Relaxed crystal structures

Ba2Sr6MnTi7O24 (Cmm2), relaxed in r2SCAN+U:
{"group": "Cmm2", "cell": {"a": 11.084, "b": 11.087, "c": 7.844}, "sites": [["Ba", "4d", 0.2485, 0, -0.0021], ["Sr", "4d", 0.2488, 0, 0.4942], ["Sr", "4e", 0, 0.2475, -0.0024], ["Sr", "4e", 0, 0.249, 0.4945], ["Mn", "2a", 0, 0, 0.2481], ["Ti", "2a", 0, 0, 0.74], ["Ti", "2b", 0, 0.5, 0.2467], ["Ti", "2b", 0, 0.5, 0.7422], ["Ti", "4c", 0.25, 0.25, 0.2477], ["Ti", "4c", 0.25, 0.25, 0.7426], ["O", "2a", 0, 0, 0.0044], ["O", "2a", 0, 0, 0.4949], ["O", "2b", 0, 0.5, 0.4988], ["O", "2b", 0, 0.5, 1.0003], ["O", "4c", 0.25, 0.25, 0.4982], ["O", "4c", 0.25, 0.25, 1], ["O", "8f", 0.1218, 0.1241, 0.2532], ["O", "8f", 0.1237, 0.1257, 0.7441], ["O", "8f", 0.1244, 0.3738, 0.2534], ["O", "8f", 0.1242, 0.3738, 0.7448]]}

MgMnB2O5 (P-1), relaxed in r2SCAN+U:
{"group": "P-1", "cell": {"a": 3.18, "b": 6.181, "c": 9.411, "alpha": 104.24, "beta": 89.98, "gamma": 92.13}, "sites": [["Mg", "2i", 0.2316, 0.3699, 0.0987], ["Mn", "2i", 0.2527, 0.7826, 0.6375], ["B", "2i", 0.3168, 0.3196, 0.6536], ["B", "2i", 0.3256, 0.8793, 0.165], ["O", "2i", 0.2117, 0.0905, 0.174], ["O", "2i", 0.2432, 0.2822, 0.5085], ["O", "2i", 0.2644, 0.52, 0.7512], ["O", "2i", 0.2645, 0.6953, 0.0519], ["O", "2i", 0.4681, 0.1407, 0.7044]]}

KMn(CO3)2 (P-1), relaxed in r2SCAN+U:
{"group": "P-1", "cell": {"a": 4.688, "b": 4.899, "c": 6.56, "alpha": 92.42, "beta": 108.44, "gamma": 118.11}, "sites": [["K", "1a", 0, 0, 0], ["Mn", "1g", 0, 0.5, 0.5], ["C", "2i", 0.4571, 0.2447, 0.6872], ["O", "2i", 0.2116, 0.2977, 0.691], ["O", "2i", 0.262, 0.5187, 0.3191], ["O", "2i", 0.4274, 0.9792, 0.7073]]}

MnVO4 (Cmcm), relaxed in r2SCAN+U:
{"group": "Cmcm", "cell": {"a": 5.608, "b": 8.566, "c": 5.881}, "sites": [["Mn", "4a", 0, 0, 0], ["V", "4c", 0, 0.364, 0.25], ["O", "8f", 0, 0.2514, 0.0266], ["O", "8g", 0.2724, 0.4824, 0.25]]}

MnCr3V4O16 (P2/m), relaxed in r2SCAN+U:
{"group": "P2/m", "cell": {"a": 5.985, "b": 5.576, "c": 8.325, "beta": 89.25}, "sites": [["Mn", "1a", 0, 0, 0], ["Cr", "1d", 0.5, 0, 0], ["Cr", "1f", 0, 0.5, 0.5], ["Cr", "1h", 0.5, 0.5, 0.5], ["V", "2m", 0.2494, 0, 0.3604], ["V", "2n", 0.2448, 0.5, 0.8545], ["O", "2m", 0.0228, 0, 0.2543], ["O", "2m", 0.4654, 0, 0.2317], ["O", "2n", 0.0264, 0.5, 0.7358], ["O", "2n", 0.4673, 0.5, 0.736], ["O", "4o", 0.2512, 0.2671, 0.4807], ["O", "4o", 0.2444, 0.7666, 0.9777]]}

MnVO4 (Imma), relaxed in HSE06:
{"group": "Imma", "cell": {"a": 5.763, "b": 6.154, "c": 7.228}, "sites": [["Mn", "4c", 0.25, 0.25, 0.25], ["V", "4e", 0, 0.25, 0.7049], ["O", "8h", 0, 0.0491, 0.2394], ["O", "8i", 0.2301, 0.25, 0.5704]]}

MnVO4 (Cmcm), relaxed in HSE06:
{"group": "Cmcm", "cell": {"a": 5.587, "b": 8.626, "c": 5.852}, "sites": [["Mn", "4a", 0, 0, 0], ["V", "4c", 0, 0.3636, 0.25], ["O", "8f", 0, 0.2525, 0.0291], ["O", "8g", 0.2736, 0.4808, 0.25]]}

Li4Mn3Ti2O10 (P-1), relaxed in r2SCAN+U:
{"group": "P-1", "cell": {"a": 5.141, "b": 5.211, "c": 7.891, "alpha": 71.96, "beta": 73.49, "gamma": 77.75}, "sites": [["Li", "2i", 0.2461, 0.028, 0.6044], ["Li", "2i", 0.3782, 0.9215, 0.2516], ["Mn", "1a", 0, 0, 0], ["Mn", "2i", 0.3281, 0.5204, 0.8792], ["Ti", "2i", 0.0828, 0.448, 0.323], ["O", "2i", 0.0066, 0.7517, 0.824], ["O", "2i", 0.108, 0.7185, 0.4443], ["O", "2i", 0.2325, 0.2741, 0.7769], ["O", "2i", 0.3331, 0.6953, 0.0754], ["O", "2i", 0.4116, 0.2235, 0.3363]]}

La2MgMnO6 (R-3), relaxed in r2SCAN+U:
{"group": "R-3", "cell": {"a": 5.517, "c": 13.282}, "sites": [["La", "6c", 0, 0, 0.2505], ["Mg", "3a", 0, 0, 0], ["Mn", "3b", 0, 0, 0.5], ["O", "18f", 0.0138, 0.4483, 0.2479]]}

La2MgMnO6 (P21/c), relaxed in r2SCAN+U:
{"group": "P2_1/n", "cell": {"a": 5.513, "b": 5.478, "c": 7.751, "beta": 90.2}, "sites": [["La", "4e", 0.9953, 0.0186, 0.2502], ["Mg", "2c", 0, 0.5, 0], ["Mn", "2b", 0.5, 0, 0], ["O", "4e", 0.0668, 0.4921, 0.2595], ["O", "4e", 0.7184, 0.2638, 0.0359], ["O", "4e", 0.2389, 0.2203, 0.9645]]}
